Relaxed point defects in Fe4AlSi3 (Im-3m)

Each is one defect in a periodic cell, named by the atoms that it adds and removes. Nearby atoms may have rearranged, and its site needn't be the most stable one. Unless it was free, the lattice is the bulk crystal's, which may come from another functional.

One Fe vacancy (Al8Fe31Si24), relaxed in r2SCAN:
63
Lattice="5.4939 5.4939 -5.4939 5.4939 5.4939 5.4939 5.4939 -5.4939 5.4939" pbc="T T T"
Fe 4.14 4.14 -4.124
Al 2.757 2.757 -2.757
Si 5.515 5.515 -2.756
Si 5.49 2.743 -2.741
Fe 4.114 1.373 -1.367
Fe 4.12 4.12 -1.373
Fe 6.867 4.127 -1.38
Fe 6.858 6.858 -1.353
Si 2.738 0.021 0.021
Si 2.726 2.726 0.009
Si 5.498 2.751 -0.006
Si 8.237 2.753 -0.004
Al 5.484 5.484 0.01
Si 8.244 5.488 0.004
Si 8.248 8.248 -0.003
Al 0.064 0.064 0.064
Fe 4.114 -1.367 1.373
Fe 4.141 1.364 1.364
Fe 6.867 1.373 1.373
Fe 9.594 1.383 1.383
Fe 4.101 4.101 1.377
Fe 6.864 4.12 1.377
Fe 9.621 4.114 1.373
Fe 6.867 6.867 1.373
Fe 9.614 6.871 1.37
Si 5.49 -2.741 2.743
Si 2.726 0.009 2.726
Al 2.682 2.682 2.682
Si 10.997 2.726 2.726
Si 5.487 5.487 2.749
Si 8.246 5.49 2.743
Al 2.757 -2.757 2.757
Si 5.498 -0.006 2.751
Si 8.237 -0.004 2.753
Si 5.491 2.754 2.754
Al 8.231 2.757 2.757
Si 10.982 5.498 2.751
Fe 4.14 -4.124 4.14
Fe 4.12 -1.373 4.12
Fe 6.867 -1.38 4.127
Fe 4.101 1.377 4.101
Fe 6.864 1.377 4.12
Fe 9.621 1.373 4.114
Fe 4.12 4.12 4.12
Fe 6.864 4.14 4.14
Fe 9.614 4.12 4.12
Fe 12.364 4.101 4.101
Fe 6.877 6.877 4.1
Fe 12.365 6.864 4.12
Si 5.515 -2.756 5.515
Al 5.484 0.01 5.484
Si 8.244 0.004 5.488
Si 5.487 2.749 5.487
Si 8.246 2.743 5.49
Si 10.982 2.751 5.498
Al 10.998 5.484 5.484
Si 13.737 5.487 5.487
Fe 6.858 -1.353 6.858
Fe 6.867 1.373 6.867
Fe 9.614 1.37 6.871
Fe 6.877 4.1 6.877
Fe 12.365 4.12 6.864
Si 8.248 -0.003 8.248
